Relaxed crystal structures

Sc2Ir4PtBeB2 (P4/mbm), relaxed in r2SCAN:
{"group": "P4/mbm", "cell": {"a": 9.22, "c": 3.02}, "sites": [["Sc", "4g", 0.1778, 0.6778, 0], ["Be", "2a", 0, 0, 0], ["Pt", "2c", 0, 0.5, 0.5], ["Ir", "8j", 0.0674, 0.2105, 0.5], ["B", "4g", 0.3705, 0.8705, 0]]}

Sc2Rh4IrAlB2 (P4/mbm), relaxed in r2SCAN:
{"group": "P4/mbm", "cell": {"a": 9.314, "c": 3.032}, "sites": [["Sc", "4g", 0.1767, 0.6767, 0], ["Al", "2a", 0, 0, 0], ["Ir", "2c", 0, 0.5, 0.5], ["Rh", "8j", 0.071, 0.216, 0.5], ["B", "4g", 0.3758, 0.8758, 0]]}

Sc2IrPt4AlB2 (P4/mbm), relaxed in r2SCAN:
{"group": "P4/mbm", "cell": {"a": 9.107, "c": 3.355}, "sites": [["Sc", "4g", 0.1739, 0.6739, 0], ["Al", "2a", 0, 0, 0], ["Ir", "2c", 0, 0.5, 0.5], ["Pt", "8j", 0.0713, 0.2129, 0.5], ["B", "4g", 0.3814, 0.8814, 0]]}

Y2Rh5AlB2 (P4/mbm), relaxed in r2SCAN:
{"group": "P4/mbm", "cell": {"a": 9.485, "c": 3.138}, "sites": [["Y", "4g", 0.176, 0.676, 0], ["Al", "2a", 0, 0, 0], ["Rh", "2c", 0, 0.5, 0.5], ["Rh", "8j", 0.0694, 0.2195, 0.5], ["B", "4g", 0.3781, 0.8781, 0]]}

Sc2Ir5AlB2 (Pmmm), relaxed in r2SCAN:
{"group": "Pmmm", "cell": {"a": 5.644, "b": 8.332, "c": 2.942}, "sites": [["Sc", "1b", 0.5, 0, 0], ["Sc", "1f", 0.5, 0.5, 0], ["Al", "1e", 0, 0.5, 0], ["Ir", "1c", 0, 0, 0.5], ["Ir", "4z", 0.2486, 0.2821, 0.5], ["B", "2m", 0, 0.1969, 0]]}

Sc2Ir5AlB2 (Cmmm), relaxed in r2SCAN:
{"group": "Cmmm", "cell": {"a": 13.493, "b": 13.29, "c": 3.028}, "sites": [["Sc", "4g", 0.1776, 0, 0], ["Sc", "4e", 0.25, 0.25, 0], ["Al", "4i", 0, 0.3214, 0], ["Ir", "2d", 0, 0, 0.5], ["Ir", "2c", 0.5, 0, 0.5], ["Ir", "8q", 0.102, 0.1788, 0.5], ["Ir", "8q", 0.1727, 0.3955, 0.5], ["B", "4g", 0.377, 0, 0], ["B", "4i", 0, 0.1225, 0]]}
